Relaxed surfaces of CdSe (Fm-3m)

Miller indices refer to the conventional cell with roughly a = 5.7 Å. A slab's termination, or an adsorbate's site, needn't be the most stable one. Unless it was free, the lattice is the bulk crystal's, which may come from another functional.

A (100) slab (5 Cd and 5 Se atoms), relaxed in r2SCAN:
10
Lattice="4.0203 0 0 0 4.0203 0 0 0 25.751" pbc="T T F"
Se 0 0 7.114
Cd 2.01 2.01 7.332
Cd 0 0 9.947
Se 2.01 2.01 10.061
Se 0 0 12.875
Cd 2.01 2.01 12.875
Se 2.01 2.01 15.69
Cd 0 0 15.804
Cd 2.01 2.01 18.419
Se 0 0 18.637

A (110) slab (16 Cd and 16 Se atoms), relaxed in r2SCAN:
32
Lattice="5.6855 0 0 0 8.0405 0 0 0 30.461" pbc="T T F"
Se 2.843 0 7.276
Cd 0 0 7.547
Se 0 2.068 9.194
Se 0 5.973 9.194
Cd 2.843 1.85 9.252
Cd 2.843 6.191 9.252
Se 2.843 4.02 10.94
Cd 0 0 11.09
Cd 0 4.02 11.245
Se 2.843 0 11.403
Se 0 2.014 13.216
Cd 2.843 2.042 13.223
Se 0 6.026 13.216
Cd 2.843 5.998 13.223
Se 2.843 4.02 15.101
Cd 0 0 15.245
Cd 0 4.02 15.216
Se 2.843 0 15.36
Se 0 2.006 17.245
Cd 2.843 1.978 17.238
Se 0 6.034 17.245
Cd 2.843 6.062 17.238
Se 2.843 4.02 19.058
Cd 0 0 19.216
Cd 0 4.02 19.371
Se 2.843 0 19.521
Cd 2.843 2.171 21.209
Cd 2.843 5.87 21.209
Se 0 1.953 21.267
Se 0 6.088 21.267
Cd 0 4.02 22.914
Se 2.843 4.02 23.185

A (210) slab (12 Cd and 12 Se atoms), relaxed in r2SCAN:
24
Lattice="5.6855 0 0 -2.8427 6.3566 0 0 0 28.3645" pbc="T T F"
Se 2.843 3.953 7.155
Cd 0 3.957 7.452
Se 2.843 0.011 8.505
Cd 2.843 6.201 8.587
Se 0 2.38 9.6
Cd 2.843 2.637 9.578
Cd 0 5.161 10.977
Se 2.843 5.048 11.141
Se 2.843 1.306 12.246
Cd 0 1.245 12.319
Se 0 3.791 13.455
Cd 2.843 3.778 13.626
Cd 2.843 0.036 14.738
Se 0 0.023 14.91
Cd 0 2.569 16.045
Se 2.843 2.508 16.119
Se 0 5.123 17.224
Cd 2.843 5.009 17.387
Cd 2.843 1.177 18.787
Se 0 1.434 18.764
Cd 0 3.969 19.778
Se 2.843 3.803 19.86
Cd 2.843 6.214 20.913
Se 0 6.217 21.21
